Relaxed surfaces of AlS (R3m)

Miller indices refer to the conventional cell with roughly a = 3.6 Å, c = 26.5 Å. A slab's termination, or an adsorbate's site, needn't be the most stable one. Unless it was free, the lattice is the bulk crystal's, which may come from another functional.

A (0001) slab (4 Al and 4 S atoms), relaxed in r2SCAN+D4 with the first 4 atoms held:
8
Lattice="3.5617 0 0 -1.7809 3.0845 0 0 0 26.5707" pbc="T T F"
Al 0 2.056 10.592
S 0 0 11.636
S 0 2.056 14.934
Al 1.781 1.028 15.98
S 0 0 6.96
Al 0 2.056 8.005
Al 1.781 1.028 18.566
S 0 2.056 19.611

A (0 1 -1 11) slab (14 Al and 14 S atoms), relaxed in r2SCAN+D4 with the first 10 atoms held:
28
Lattice="3.5617 0 0 1.7809 13.8385 0 0 0 26.629" pbc="T T F"
Al 3.562 12.481 11.962
Al 3.562 2.654 12.298
S 3.562 10.198 12.292
S 1.781 4.096 12.559
Al 1.781 9.96 13.739
Al 1.781 0.133 14.075
S 1.781 7.678 14.07
S 3.562 1.576 14.337
Al 3.562 7.44 15.516
Al 1.781 11.451 15.853
S 3.562 4.336 7.188
S 1.781 7.627 7.313
Al 3.562 6.585 7.996
Al 1.781 3.671 8.435
S 1.781 1.379 8.699
Al 3.562 1.174 10.158
S 3.562 6.556 10.393
Al 1.781 5.153 10.521
S 1.781 12.722 10.525
S 3.562 5.097 15.657
S 3.562 12.891 16.133
Al 1.781 4.924 17.063
Al 3.562 8.903 17.66
S 1.781 10.349 17.9
S 1.781 2.867 18.112
Al 3.562 4.015 19.233
Al 1.781 6.389 19.196
S 3.562 7.804 19.708

A (1 0 -1 10) slab (14 Al and 14 S atoms), relaxed in r2SCAN+D4 with the first 12 atoms held:
28
Lattice="3.5617 0 0 0 13.0117 0 0 0 27.0671" pbc="T T F"
S 0 11.913 10.741
Al 1.781 12.085 12.196
Al 0 8.062 12.35
S 1.781 6.609 12.546
S 1.781 1.338 12.631
Al 0 1.51 14.087
Al 1.781 10.5 14.24
S 0 9.047 14.436
S 0 3.776 14.522
Al 1.781 3.948 15.977
Al 0 12.937 16.131
S 1.781 11.484 16.326
S 1.781 3.32 7.143
S 0 6.612 7.166
Al 0 4.33 7.872
Al 1.781 7.223 8.439
S 1.781 9.498 8.812
S 0 4.254 10.268
Al 0 9.64 10.279
Al 1.781 5.651 10.459
S 1.781 6.28 16.222
Al 0 6.39 17.634
Al 1.781 2.386 18.051
S 0 0.928 18.226
S 0 8.394 18.779
Al 0 4.829 19.701
Al 1.781 7.192 19.845
S 1.781 3.39 20.146
